Relaxed surfaces of MgCaPb (P4/nmm)

Miller indices refer to the conventional cell with roughly a = 4.7 Å, c = 7.8 Å. A slab's termination, or an adsorbate's site, needn't be the most stable one. Unless it was free, the lattice is the bulk crystal's, which may come from another functional.

A (001) slab (4 Ca, 4 Mg and 4 Pb atoms), relaxed in r2SCAN:
12
Lattice="4.6641 0 0 0 4.6641 0 0 0 28.0617" pbc="T T F"
Ca 3.498 3.498 7.638
Pb 1.166 1.166 8.183
Mg 3.498 1.166 10.146
Mg 1.166 3.498 10.146
Pb 3.498 3.498 12.035
Ca 1.166 1.166 12.762
Ca 3.498 3.498 15.299
Pb 1.166 1.166 16.026
Mg 3.498 1.166 17.916
Mg 1.166 3.498 17.916
Pb 3.498 3.498 19.879
Ca 1.166 1.166 20.424
